Relaxed structures from a DFT study of Ca on Hf's site in HfO2 (P21/c)

They can include metastable forms and reference structures, such as a clean host or a free molecule. Learned potentials proposed many of the starting structures, and made any amorphous part.

A periodic cell (CaHf47O96), relaxed in HSE06:
144
Lattice="-4.2463 10.3485 -5.2284 4.2463 10.3485 5.2284 11.134 -5.1742 -5.2284" pbc="T T T"
Hf 7.681 7.612 -9.059
O 6.281 6.511 -8.028
O 6.572 3.793 -7.854
O 6.723 9.093 -7.737
O 8.518 1.708 -7.052
O 3.431 6.868 -7.057
Hf 5.079 2.792 -6.759
Hf -0.014 7.993 -6.752
Hf 5.153 7.954 -6.739
Ca 7.292 5.231 -6.357
Hf 7.322 0.209 -6.327
Hf 2.213 5.397 -6.324
Hf 2.215 10.562 -6.315
Hf 7.348 10.587 -6.321
O 9.134 9.605 -6.068
O 9.042 -0.876 -6.025
O 3.897 4.291 -6.017
O 9.24 4.277 -5.989
O -1.201 9.484 -5.998
O 3.922 9.456 -6.024
O 8.454 7.103 -5.877
O 10.895 -3.828 -5.398
O 5.752 1.285 -5.354
O 0.634 6.511 -5.356
O 5.753 11.707 -5.353
O 10.915 1.327 -5.349
O 10.988 6.499 -5.314
O 0.631 11.676 -5.323
O 10.912 11.707 -5.327
O 5.699 6.572 -5.228
O 6.128 3.758 -5.063
O 1.115 9.023 -5.111
O 6.249 9.087 -5.13
O 8.371 6.36 -4.639
O 8.087 0.918 -4.447
O 2.931 6.05 -4.431
O 2.95 11.238 -4.436
O 8.077 11.261 -4.442
O -2.221 11.224 -4.337
Hf 9.922 4.894 -4.171
Hf 4.655 10.145 -4.153
Hf 9.764 -0.185 -4.142
Hf 4.664 4.975 -4.142
Hf -0.47 10.144 -4.117
Hf 9.78 10.161 -4.133
Hf 9.797 15.294 -4.138
Hf 6.87 2.378 -3.7
Hf 12.063 2.353 -3.688
Hf 12.049 7.53 -3.685
Hf 1.776 7.555 -3.71
Hf 6.851 7.611 -3.732
Hf 1.762 12.719 -3.686
Hf 6.871 12.73 -3.71
Hf 12.009 12.731 -3.697
O 8.619 -1.683 -3.398
O 3.459 3.495 -3.363
O 8.558 3.581 -3.402
O -1.64 8.631 -3.414
O 3.492 8.64 -3.402
O 8.578 8.712 -3.395
O 3.459 13.836 -3.399
O 8.516 13.87 -3.401
O -1.706 13.685 -3.253
O 5.32 1.259 -2.723
O 10.449 1.264 -2.734
O 0.23 6.42 -2.746
O 5.325 6.439 -2.687
O 10.484 6.407 -2.728
O 0.164 11.616 -2.684
O 5.307 11.599 -2.732
O 10.444 11.565 -2.72
O 5.338 16.793 -2.733
O 5.805 -1.252 -2.498
O 0.682 3.921 -2.501
O 5.787 3.922 -2.466
O 10.943 3.895 -2.504
O 0.69 9.095 -2.505
O 5.817 9.078 -2.518
O 10.928 9.06 -2.496
O 0.666 14.267 -2.467
O 5.777 14.271 -2.502
O 7.703 6.771 -1.97
O 2.52 1.697 -1.803
O 7.652 1.703 -1.83
O 12.768 1.749 -1.804
O 2.526 6.873 -1.799
O 12.788 6.871 -1.825
O 7.633 12.028 -1.839
O 2.518 12.054 -1.822
O 2.527 17.227 -1.823
Hf -0.907 2.814 -1.561
Hf 9.354 7.959 -1.555
Hf 4.225 2.798 -1.511
Hf 9.342 2.822 -1.533
Hf -0.884 7.958 -1.54
Hf 4.239 7.957 -1.519
Hf 4.232 13.152 -1.526
Hf -0.833 13.182 -1.398
Hf 1.331 0.206 -1.085
Hf 1.34 5.391 -1.096
Hf 6.45 5.391 -1.086
Hf 11.585 5.39 -1.08
Hf 1.367 10.547 -1.087
Hf 6.461 10.555 -1.089
Hf 1.347 15.76 -1.07
O 8.139 4.268 -0.763
O 13.302 4.294 -0.789
O 8.143 9.404 -0.774
O 3.084 9.477 -0.807
O 3.043 14.639 -0.796
O 2.998 4.227 -0.708
O 4.859 6.472 -0.083
O 10.012 6.504 -0.123
O 4.902 11.67 -0.123
O 5.339 3.841 0.15
O 0.204 3.859 0.08
O 10.473 3.864 0.103
O 5.38 8.994 0.105
O 10.492 9.01 0.113
O 0.243 14.193 0.137
O 5.361 14.185 0.11
O 0.247 19.388 0.087
O 0.365 9.007 0.153
O 2.061 5.988 0.839
O 7.23 6.108 0.753
O 12.345 6.08 0.78
O 2.124 11.224 0.805
O 7.219 11.239 0.781
O 2.088 16.396 0.797
Hf 3.763 4.908 1.146
Hf 8.911 4.967 1.086
Hf 3.817 10.133 1.083
Hf 8.921 10.121 1.082
Hf 3.805 15.315 1.076
Hf 6.012 7.541 1.531
Hf 11.16 7.552 1.527
Hf 6.029 12.722 1.529
O 2.649 8.616 1.809
O 7.716 8.659 1.844
O 2.612 13.821 1.809
O 4.447 6.419 2.514
O 4.463 11.606 2.484
O 4.943 9.098 2.727
Hf 3.365 7.985 3.705

A periodic cell (CaHf47O96, charge -2), relaxed in HSE06:
144
Lattice="-4.2463 10.3485 -5.2284 4.2463 10.3485 5.2284 11.134 -5.1742 -5.2284" pbc="T T T"
Hf 7.778 7.547 -8.919
O 6.214 6.413 -7.952
O 6.701 3.907 -7.761
O 6.694 9.079 -7.714
O 8.527 1.718 -7.047
O 3.4 6.868 -7.045
O 8.526 6.895 -7.04
Hf -0.001 7.992 -6.762
Hf 5.11 7.981 -6.753
Hf 5.115 2.8 -6.747
Hf 7.349 0.221 -6.286
Hf 2.202 5.388 -6.317
Hf 7.32 5.375 -6.31
Hf 2.208 10.592 -6.32
Hf 7.339 10.565 -6.313
O 9.086 -0.903 -6.074
O 3.85 4.256 -6.02
O 9.059 4.305 -6.03
O -1.193 9.484 -6.026
O 3.924 9.451 -6.014
O 9.062 9.473 -6.019
O 5.686 1.259 -5.434
O 10.905 11.682 -5.356
O 10.896 -3.85 -5.339
O 10.903 1.335 -5.342
O 0.629 6.507 -5.342
O 5.76 6.541 -5.341
O 10.917 6.532 -5.342
O 0.633 11.694 -5.296
O 5.791 11.668 -5.322
O 6.159 3.946 -5.228
O 1.106 9.011 -5.11
O 6.256 9.032 -5.109
O 8.107 0.747 -4.47
O 2.942 6.055 -4.432
O 8.083 6.06 -4.436
O -2.173 11.219 -4.419
O 2.924 11.185 -4.371
O 8.104 11.239 -4.433
Hf 9.783 -0.218 -4.161
Hf 4.666 4.955 -4.149
Hf 9.813 4.961 -4.129
Hf -0.448 10.138 -4.137
Hf 4.666 10.138 -4.143
Hf 9.809 10.138 -4.134
Hf 9.807 15.297 -4.141
Ca 6.891 2.422 -3.709
Hf 12.019 2.379 -3.689
Hf 1.768 7.547 -3.701
Hf 12.027 7.55 -3.695
Hf 6.9 7.552 -3.71
Hf 1.766 12.717 -3.693
Hf 6.897 12.717 -3.703
Hf 12.029 12.721 -3.704
O 8.644 -1.76 -3.426
O 3.468 3.454 -3.423
O 8.764 3.511 -3.355
O -1.627 8.633 -3.415
O 3.486 8.631 -3.412
O 8.616 8.652 -3.405
O -1.635 13.812 -3.411
O 3.485 13.805 -3.416
O 8.611 13.816 -3.411
O 10.468 11.613 -2.758
O 10.474 1.243 -2.72
O 0.2 6.43 -2.728
O 10.455 6.432 -2.72
O 5.321 6.483 -2.748
O 0.194 11.602 -2.711
O 5.311 11.614 -2.729
O 5.321 16.779 -2.73
O 5.204 1.185 -2.627
O 5.841 -1.279 -2.503
O 0.676 3.923 -2.507
O 11.049 3.923 -2.481
O 5.691 4.02 -2.457
O 0.679 9.095 -2.496
O 5.799 9.111 -2.503
O 10.932 9.085 -2.498
O 0.674 14.268 -2.491
O 5.792 14.269 -2.505
O 2.477 1.739 -1.798
O 12.795 1.697 -1.819
O 2.514 6.887 -1.813
O 7.642 6.883 -1.823
O 12.78 6.875 -1.82
O 2.504 12.079 -1.792
O 7.627 12.053 -1.827
O 2.519 17.25 -1.806
O 7.682 1.684 -1.667
Hf -0.878 2.79 -1.534
Hf 4.245 2.792 -1.538
Hf 9.332 2.803 -1.536
Hf -0.899 7.98 -1.521
Hf 4.235 7.977 -1.537
Hf 9.356 7.981 -1.518
Hf 4.233 13.149 -1.529
Hf -0.899 13.154 -1.521
Hf 1.338 0.218 -1.085
Hf 1.335 5.384 -1.078
Hf 6.444 5.398 -1.094
Hf 11.595 5.381 -1.087
Hf 1.331 10.567 -1.082
Hf 6.466 10.562 -1.084
Hf 1.338 15.742 -1.092
O 3.043 4.299 -0.79
O 8.162 4.315 -0.786
O 13.324 4.294 -0.798
O 8.147 9.443 -0.788
O 3.053 9.483 -0.809
O 3.054 14.661 -0.812
O 4.885 6.508 -0.12
O 10.015 6.495 -0.113
O 4.881 11.677 -0.118
O 0.258 3.83 0.107
O 5.365 3.844 0.134
O 10.485 3.843 0.117
O 0.247 9.022 0.108
O 5.36 9.012 0.112
O 10.487 8.992 0.111
O 0.247 14.205 0.121
O 5.347 14.186 0.113
O 0.251 19.361 0.104
O 12.335 6.035 0.802
O 2.08 6.052 0.801
O 7.2 6.058 0.812
O 2.072 11.21 0.809
O 7.188 11.215 0.805
O 2.077 16.391 0.8
Hf 3.792 4.958 1.081
Hf 8.914 4.958 1.082
Hf 3.793 10.129 1.082
Hf 8.951 10.172 1.095
Hf 3.792 15.308 1.087
Hf 11.149 7.54 1.527
Hf 6.036 7.558 1.529
Hf 6.019 12.718 1.526
O 2.633 8.619 1.802
O 7.744 8.651 1.824
O 2.623 13.791 1.791
O 4.464 6.43 2.492
O 4.441 11.593 2.493
O 4.935 9.096 2.727
Hf 3.362 7.973 3.693

A periodic cell (CaHf47O96), relaxed in DD-r2SCAN (22% exact exchange):
144
Lattice="-4.2408 10.328 -5.2028 4.2408 10.328 5.2028 11.0645 -5.164 -5.2028" pbc="T T T"
Hf 7.617 7.598 -9.018
O 6.225 6.5 -7.983
O 6.526 3.792 -7.817
O 6.675 9.075 -7.703
O 8.439 1.733 -6.995
O 3.377 6.874 -7.008
Hf 5.04 2.787 -6.726
Hf 5.105 7.937 -6.708
Hf -0.032 7.973 -6.718
Hf 7.267 0.208 -6.297
Ca 7.249 5.23 -6.33
Hf 2.182 5.383 -6.293
Hf 2.183 10.539 -6.285
Hf 7.29 10.562 -6.291
O 9.075 9.588 -6.054
O 8.996 -0.852 -6.018
O 3.875 4.301 -6.007
O 9.212 4.313 -5.996
O -1.199 9.486 -5.987
O 3.895 9.456 -6.012
O 8.36 7.131 -5.752
O 10.819 -3.822 -5.368
O 5.702 1.287 -5.323
O 10.839 1.325 -5.318
O 0.608 6.499 -5.324
O 10.911 6.488 -5.283
O 0.604 11.655 -5.292
O 5.702 11.686 -5.322
O 10.835 11.683 -5.298
O 5.648 6.56 -5.209
O 1.1 9.003 -5.092
O 6.202 9.071 -5.11
O 6.095 3.752 -5.045
O 8.295 6.297 -4.57
O 8.021 0.897 -4.408
O 2.891 6.019 -4.394
O 2.906 11.196 -4.397
O 8.012 11.217 -4.406
O -2.236 11.182 -4.298
Hf 9.873 4.884 -4.15
Hf 9.707 -0.182 -4.124
Hf 4.635 4.97 -4.124
Hf -0.479 10.126 -4.097
Hf 4.621 10.128 -4.13
Hf 9.724 10.144 -4.113
Hf 9.742 15.268 -4.117
Hf 11.995 2.347 -3.67
Hf 6.823 2.376 -3.684
Hf 1.755 7.542 -3.693
Hf 11.977 7.518 -3.667
Hf 6.818 7.6 -3.729
Hf 1.74 12.695 -3.667
Hf 6.826 12.707 -3.692
Hf 11.94 12.709 -3.68
O 8.581 -1.7 -3.403
O 3.447 3.47 -3.365
O 8.521 3.556 -3.407
O -1.622 8.587 -3.422
O 3.478 8.604 -3.403
O 8.544 8.677 -3.391
O 3.445 13.788 -3.398
O 8.482 13.82 -3.405
O -1.7 13.643 -3.247
O 5.279 1.255 -2.705
O 10.383 1.258 -2.716
O 0.214 6.407 -2.727
O 5.289 6.425 -2.678
O 10.42 6.39 -2.71
O 10.379 11.542 -2.703
O 0.147 11.59 -2.665
O 5.267 11.575 -2.714
O 5.295 16.757 -2.715
O 5.775 -1.247 -2.492
O 0.678 3.916 -2.495
O 5.758 3.916 -2.459
O 10.893 3.886 -2.496
O 10.876 9.046 -2.49
O 0.689 9.078 -2.5
O 5.789 9.063 -2.511
O 0.655 14.234 -2.454
O 5.749 14.243 -2.495
O 7.643 6.784 -1.931
O 2.487 1.714 -1.777
O 7.595 1.719 -1.806
O 12.688 1.76 -1.778
O 2.497 6.877 -1.775
O 12.704 6.88 -1.797
O 7.578 12.023 -1.814
O 2.485 12.05 -1.793
O 2.492 17.215 -1.792
Hf -0.905 2.804 -1.555
Hf 4.202 2.79 -1.504
Hf 9.294 2.813 -1.525
Hf -0.881 7.941 -1.534
Hf 4.219 7.938 -1.515
Hf 9.306 7.941 -1.544
Hf 4.209 13.122 -1.518
Hf -0.837 13.149 -1.39
Hf 1.32 0.202 -1.083
Hf 1.328 5.377 -1.092
Hf 6.413 5.38 -1.082
Hf 11.526 5.375 -1.074
Hf 1.356 10.521 -1.084
Hf 6.425 10.53 -1.086
Hf 1.335 15.723 -1.064
O 8.112 4.278 -0.776
O 13.251 4.306 -0.805
O 8.115 9.406 -0.785
O 3.082 9.478 -0.824
O 3.04 14.631 -0.811
O 2.993 4.236 -0.719
O 4.827 6.46 -0.08
O 9.957 6.492 -0.116
O 4.871 11.648 -0.118
O 0.208 3.849 0.071
O 5.319 3.831 0.147
O 10.429 3.854 0.098
O 0.373 8.979 0.144
O 5.36 8.972 0.099
O 10.448 8.992 0.107
O 0.245 14.162 0.131
O 5.341 14.155 0.104
O 0.254 19.344 0.082
O 12.276 6.048 0.793
O 7.18 6.072 0.772
O 2.097 11.175 0.821
O 7.172 11.197 0.795
O 2.06 16.336 0.816
O 2.038 5.953 0.852
Hf 3.749 4.9 1.141
Hf 8.873 4.959 1.082
Hf 3.802 10.114 1.077
Hf 8.881 10.104 1.078
Hf 3.791 15.287 1.071
Hf 5.985 7.528 1.524
Hf 11.107 7.54 1.518
Hf 6.003 12.7 1.52
O 2.658 8.574 1.78
O 7.696 8.621 1.819
O 2.622 13.768 1.779
O 4.428 6.401 2.506
O 4.442 11.581 2.476
O 4.931 9.081 2.709
Hf 3.361 7.965 3.687

A periodic cell (CaHf47O96, charge -2), relaxed in DD-r2SCAN (22% exact exchange):
144
Lattice="-4.2408 10.328 -5.2028 4.2408 10.328 5.2028 11.0645 -5.164 -5.2028" pbc="T T T"
Hf 7.711 7.536 -8.875
O 6.152 6.399 -7.907
O 6.65 3.903 -7.727
O 6.643 9.064 -7.682
O 8.447 1.737 -6.99
O 3.345 6.877 -6.991
O 8.447 6.904 -6.986
Hf 5.071 2.791 -6.713
Hf -0.022 7.972 -6.728
Hf 5.065 7.962 -6.72
Hf 7.291 0.218 -6.255
Hf 2.168 5.375 -6.286
Hf 7.265 5.361 -6.279
Hf 7.281 10.541 -6.282
Hf 2.174 10.567 -6.289
O 9.041 -0.872 -6.065
O 3.827 4.27 -6.011
O 9.013 4.321 -6.021
O -1.193 9.485 -6.013
O 3.9 9.456 -6.006
O 9.013 9.476 -6.008
O 5.635 1.26 -5.401
O 10.819 -3.84 -5.307
O 10.824 1.335 -5.309
O 0.601 6.497 -5.31
O 5.708 6.528 -5.31
O 10.839 6.52 -5.31
O 5.738 11.647 -5.293
O 0.606 11.673 -5.266
O 10.828 11.661 -5.324
O 6.118 3.935 -5.205
O 1.091 8.992 -5.091
O 6.214 9.01 -5.09
O 8.031 0.716 -4.422
O 2.897 6.022 -4.392
O 8.014 6.024 -4.393
O -2.192 11.176 -4.378
O 8.034 11.195 -4.392
O 2.878 11.139 -4.329
Hf 9.723 -0.213 -4.138
Hf 4.632 4.948 -4.127
Hf 9.752 4.953 -4.107
Hf -0.459 10.121 -4.115
Hf 4.629 10.121 -4.123
Hf 9.749 10.121 -4.113
Hf 9.747 15.271 -4.12
Ca 6.842 2.418 -3.692
Hf 11.945 2.377 -3.671
Hf 1.745 7.536 -3.683
Hf 6.852 7.54 -3.692
Hf 11.954 7.538 -3.677
Hf 1.744 12.695 -3.676
Hf 6.848 12.696 -3.685
Hf 11.956 12.699 -3.686
O 8.607 -1.782 -3.43
O 3.454 3.428 -3.424
O 8.733 3.47 -3.365
O -1.616 8.594 -3.416
O 3.471 8.593 -3.414
O 8.578 8.613 -3.408
O -1.625 13.764 -3.411
O 3.472 13.755 -3.42
O 8.572 13.767 -3.413
O 10.407 1.239 -2.7
O 0.182 6.416 -2.708
O 10.388 6.418 -2.701
O 5.279 6.467 -2.729
O 0.177 11.577 -2.693
O 5.269 11.588 -2.711
O 10.401 11.589 -2.739
O 5.278 16.743 -2.711
O 5.164 1.179 -2.611
O 5.808 -1.274 -2.496
O 0.67 3.917 -2.499
O 10.99 3.921 -2.473
O 0.673 9.08 -2.489
O 5.767 9.095 -2.497
O 10.876 9.071 -2.49
O 0.668 14.242 -2.484
O 5.76 14.242 -2.498
O 5.66 4.014 -2.45
O 12.71 1.715 -1.791
O 2.446 1.755 -1.772
O 2.479 6.895 -1.784
O 7.582 6.892 -1.795
O 12.695 6.885 -1.791
O 7.568 12.05 -1.799
O 2.469 12.077 -1.764
O 2.483 17.236 -1.778
O 7.614 1.711 -1.632
Hf -0.88 2.783 -1.525
Hf 4.221 2.785 -1.53
Hf 9.28 2.794 -1.528
Hf -0.899 7.962 -1.512
Hf 4.209 7.958 -1.529
Hf 9.306 7.961 -1.511
Hf -0.899 13.125 -1.513
Hf 4.206 13.12 -1.521
Hf 1.325 0.215 -1.08
Hf 1.321 5.371 -1.073
Hf 6.406 5.384 -1.089
Hf 11.532 5.368 -1.08
Hf 1.317 10.543 -1.077
Hf 6.427 10.538 -1.079
Hf 1.324 15.707 -1.086
O 3.036 4.311 -0.803
O 8.136 4.333 -0.805
O 13.269 4.308 -0.812
O 8.116 9.444 -0.804
O 3.048 9.486 -0.824
O 3.05 14.654 -0.827
O 4.852 6.497 -0.114
O 9.957 6.485 -0.106
O 4.848 11.657 -0.112
O 0.261 3.82 0.103
O 5.343 3.835 0.128
O 10.438 3.833 0.112
O 0.252 9.002 0.103
O 5.338 8.993 0.106
O 10.439 8.971 0.104
O 0.25 14.174 0.115
O 5.325 14.157 0.108
O 0.254 19.32 0.099
O 2.054 6.02 0.817
O 7.15 6.024 0.828
O 12.259 6.001 0.818
O 2.047 11.167 0.824
O 7.138 11.172 0.818
O 2.052 16.337 0.816
Hf 3.776 4.951 1.077
Hf 8.873 4.951 1.076
Hf 3.777 10.113 1.078
Hf 8.909 10.154 1.09
Hf 3.776 15.281 1.083
Hf 6.006 7.546 1.521
Hf 11.096 7.529 1.519
Hf 5.99 12.696 1.518
O 2.636 8.582 1.775
O 7.722 8.613 1.797
O 2.628 13.742 1.764
O 4.44 6.416 2.486
O 4.419 11.568 2.487
O 4.922 9.081 2.708
Hf 3.356 7.955 3.676

A periodic cell (CaHf47O96), relaxed in r2SCAN:
144
Lattice="-4.2421 10.3633 -5.2226 4.2421 10.3633 5.2226 11.0983 -5.1817 -5.2226" pbc="T T T"
Hf 7.647 7.621 -9.055
O 6.252 6.521 -8.014
O 6.559 3.806 -7.843
O 6.706 9.105 -7.731
O 8.471 1.74 -7.019
O 3.396 6.9 -7.033
Hf 5.065 2.802 -6.75
Hf -0.02 8.006 -6.743
Hf 5.127 7.969 -6.732
Ca 7.276 5.257 -6.351
Hf 7.292 0.214 -6.324
Hf 2.196 5.406 -6.319
Hf 2.196 10.58 -6.311
Hf 7.312 10.604 -6.318
O 9.097 9.613 -6.08
O 9.025 -0.854 -6.045
O 3.894 4.318 -6.034
O 9.245 4.333 -6.025
O -1.193 9.52 -6.014
O 3.911 9.491 -6.039
O 8.368 7.181 -5.724
O 10.848 -3.835 -5.392
O 5.721 1.294 -5.345
O 10.869 1.329 -5.342
O 0.614 6.522 -5.347
O 10.937 6.508 -5.305
O 0.61 11.695 -5.314
O 5.72 11.729 -5.345
O 10.864 11.723 -5.322
O 5.659 6.585 -5.235
O 6.122 3.768 -5.064
O 1.114 9.033 -5.111
O 6.224 9.107 -5.128
O 8.307 6.284 -4.551
O 8.048 0.899 -4.422
O 2.905 6.038 -4.409
O 2.92 11.235 -4.411
O 8.04 11.255 -4.422
O -2.233 11.22 -4.314
Hf 9.91 4.89 -4.162
Hf 9.737 -0.188 -4.138
Hf 4.655 4.985 -4.138
Hf -0.473 10.157 -4.112
Hf 4.639 10.157 -4.144
Hf 9.755 10.173 -4.127
Hf 9.774 15.316 -4.132
Hf 6.844 7.625 -3.753
Hf 12.029 2.347 -3.686
Hf 6.844 2.38 -3.7
Hf 12.009 7.538 -3.681
Hf 1.763 7.563 -3.71
Hf 1.748 12.733 -3.682
Hf 6.847 12.746 -3.709
Hf 11.972 12.748 -3.696
O 8.604 -1.707 -3.42
O 3.46 3.481 -3.382
O 8.55 3.562 -3.425
O -1.622 8.615 -3.439
O 3.489 8.633 -3.42
O 8.57 8.709 -3.402
O 3.457 13.833 -3.415
O 8.508 13.867 -3.422
O -1.699 13.689 -3.262
O 5.292 1.26 -2.718
O 10.408 1.26 -2.729
O 0.215 6.428 -2.741
O 5.304 6.447 -2.694
O 10.446 6.409 -2.721
O 0.146 11.628 -2.676
O 5.28 11.614 -2.727
O 10.403 11.581 -2.716
O 5.308 16.814 -2.727
O 5.796 -1.25 -2.5
O 0.687 3.93 -2.504
O 5.78 3.932 -2.466
O 10.929 3.897 -2.502
O 0.698 9.109 -2.509
O 5.811 9.095 -2.522
O 10.911 9.077 -2.497
O 0.662 14.281 -2.457
O 5.77 14.293 -2.503
O 7.659 6.82 -1.925
O 2.498 1.721 -1.782
O 7.616 1.727 -1.81
O 12.724 1.764 -1.784
O 2.508 6.9 -1.781
O 12.738 6.903 -1.801
O 2.495 12.091 -1.797
O 7.601 12.065 -1.819
O 2.501 17.277 -1.795
Hf -0.903 2.819 -1.56
Hf 4.216 2.806 -1.508
Hf 9.32 2.828 -1.529
Hf -0.878 7.973 -1.539
Hf 4.236 7.969 -1.522
Hf 9.331 7.975 -1.545
Hf 4.223 13.171 -1.523
Hf -0.836 13.197 -1.393
Hf 1.323 0.208 -1.09
Hf 1.333 5.401 -1.1
Hf 6.429 5.406 -1.089
Hf 11.552 5.398 -1.079
Hf 1.359 10.56 -1.091
Hf 6.44 10.571 -1.093
Hf 1.34 15.782 -1.07
O 8.133 4.297 -0.785
O 13.282 4.32 -0.81
O 8.136 9.444 -0.791
O 3.09 9.51 -0.831
O 3.047 14.682 -0.818
O 3.001 4.252 -0.726
O 4.836 6.483 -0.084
O 9.978 6.516 -0.117
O 4.878 11.689 -0.122
O 0.213 3.861 0.072
O 10.457 3.867 0.1
O 0.381 9.005 0.145
O 5.377 9.002 0.1
O 10.476 9.023 0.11
O 0.247 14.208 0.133
O 5.357 14.202 0.105
O 0.259 19.41 0.084
O 5.335 3.844 0.151
O 7.195 6.089 0.781
O 12.305 6.068 0.8
O 2.1 11.211 0.827
O 7.188 11.235 0.8
O 2.064 16.389 0.821
O 2.044 5.973 0.856
Hf 3.757 4.91 1.147
Hf 8.893 4.971 1.088
Hf 3.811 10.143 1.081
Hf 8.901 10.135 1.083
Hf 3.8 15.335 1.076
Hf 5.994 7.549 1.526
Hf 11.127 7.561 1.522
Hf 6.014 12.739 1.523
O 2.66 8.602 1.784
O 7.711 8.649 1.821
O 2.624 13.813 1.781
O 4.432 6.42 2.511
O 4.445 11.619 2.482
O 4.942 9.113 2.72
Hf 3.365 7.997 3.701

A periodic cell (CaHf47O96, charge -2), relaxed in r2SCAN:
144
Lattice="-4.2421 10.3633 -5.2226 4.2421 10.3633 5.2226 11.0983 -5.1817 -5.2226" pbc="T T T"
Hf 7.741 7.556 -8.91
O 6.176 6.419 -7.939
O 6.681 3.916 -7.753
O 6.673 9.096 -7.709
O 8.48 1.743 -7.014
O 3.366 6.9 -7.016
O 8.479 6.927 -7.01
Hf -0.01 8.005 -6.752
Hf 5.095 2.805 -6.737
Hf 5.089 7.995 -6.744
Hf 7.317 0.224 -6.28
Hf 2.182 5.398 -6.312
Hf 7.289 5.384 -6.304
Hf 2.187 10.608 -6.314
Hf 7.306 10.582 -6.308
O 9.069 -0.877 -6.09
O 3.844 4.285 -6.036
O 9.04 4.334 -6.045
O -1.188 9.518 -6.038
O 3.917 9.488 -6.03
O 9.042 9.509 -6.033
O 5.653 1.266 -5.422
O 10.849 -3.853 -5.329
O 10.854 1.34 -5.332
O 0.607 6.52 -5.333
O 10.87 6.543 -5.332
O 5.725 6.552 -5.333
O 0.612 11.713 -5.288
O 5.756 11.687 -5.316
O 10.858 11.701 -5.346
O 6.144 3.948 -5.221
O 1.105 9.022 -5.108
O 6.241 9.041 -5.107
O 8.059 0.721 -4.439
O 2.913 6.043 -4.407
O 8.041 6.045 -4.408
O -2.188 11.215 -4.393
O 8.062 11.233 -4.407
O 2.895 11.179 -4.346
Hf 9.753 -0.219 -4.152
Hf 4.65 4.961 -4.142
Hf 9.784 4.965 -4.121
Hf -0.452 10.151 -4.129
Hf 4.649 10.151 -4.137
Hf 9.78 10.151 -4.127
Hf 9.777 15.318 -4.134
Ca 6.86 2.422 -3.706
Hf 11.976 2.381 -3.687
Hf 1.753 7.556 -3.699
Hf 6.872 7.56 -3.708
Hf 11.986 7.56 -3.693
Hf 1.752 12.734 -3.691
Hf 6.868 12.734 -3.701
Hf 11.988 12.738 -3.702
O 8.63 -1.787 -3.444
O 3.467 3.438 -3.44
O 8.753 3.483 -3.378
O -1.617 8.624 -3.431
O 3.482 8.622 -3.429
O 8.601 8.642 -3.423
O -1.625 13.811 -3.427
O 3.483 13.803 -3.434
O 8.595 13.814 -3.428
O 10.425 11.628 -2.75
O 10.431 1.243 -2.713
O 0.184 6.437 -2.721
O 10.412 6.44 -2.713
O 5.292 6.488 -2.742
O 0.178 11.616 -2.705
O 5.282 11.628 -2.724
O 5.291 16.8 -2.724
O 5.176 1.184 -2.623
O 5.829 -1.277 -2.503
O 0.68 3.931 -2.507
O 11.023 3.935 -2.482
O 5.682 4.026 -2.457
O 0.682 9.111 -2.497
O 5.788 9.126 -2.504
O 10.909 9.102 -2.497
O 0.677 14.291 -2.491
O 5.781 14.292 -2.506
O 12.743 1.721 -1.795
O 2.456 1.761 -1.777
O 2.49 6.919 -1.789
O 7.604 6.915 -1.8
O 12.729 6.908 -1.796
O 2.481 12.118 -1.77
O 7.59 12.092 -1.804
O 2.494 17.295 -1.783
O 7.637 1.715 -1.64
Hf -0.876 2.797 -1.529
Hf 4.234 2.799 -1.533
Hf 9.305 2.809 -1.533
Hf -0.897 7.994 -1.516
Hf 4.222 7.99 -1.533
Hf 9.331 7.994 -1.515
Hf -0.897 13.174 -1.516
Hf 4.22 13.17 -1.525
Hf 1.328 0.221 -1.085
Hf 1.324 5.394 -1.078
Hf 6.421 5.408 -1.094
Hf 11.558 5.392 -1.086
Hf 1.321 10.585 -1.083
Hf 6.442 10.579 -1.085
Hf 1.327 15.766 -1.092
O 3.043 4.326 -0.809
O 8.153 4.346 -0.809
O 13.299 4.322 -0.817
O 3.054 9.518 -0.828
O 8.135 9.477 -0.809
O 3.056 14.703 -0.831
O 4.859 6.52 -0.117
O 9.977 6.508 -0.109
O 4.856 11.697 -0.114
O 0.265 3.833 0.105
O 5.359 3.847 0.13
O 10.465 3.845 0.113
O 0.255 9.032 0.105
O 5.353 9.023 0.109
O 10.466 9.002 0.107
O 0.254 14.222 0.118
O 5.341 14.204 0.11
O 0.259 19.386 0.102
O 2.059 6.04 0.822
O 7.167 6.045 0.833
O 12.288 6.021 0.824
O 2.053 11.206 0.829
O 7.156 11.21 0.823
O 2.057 16.393 0.821
Hf 3.784 4.963 1.083
Hf 8.893 4.963 1.082
Hf 3.786 10.142 1.084
Hf 8.93 10.184 1.096
Hf 3.785 15.329 1.088
Hf 11.117 7.55 1.523
Hf 6.016 7.567 1.525
Hf 6 12.735 1.522
O 2.637 8.612 1.781
O 7.736 8.643 1.802
O 2.629 13.79 1.769
O 4.443 6.437 2.493
O 4.422 11.607 2.494
O 4.932 9.112 2.721
Hf 3.359 7.987 3.692
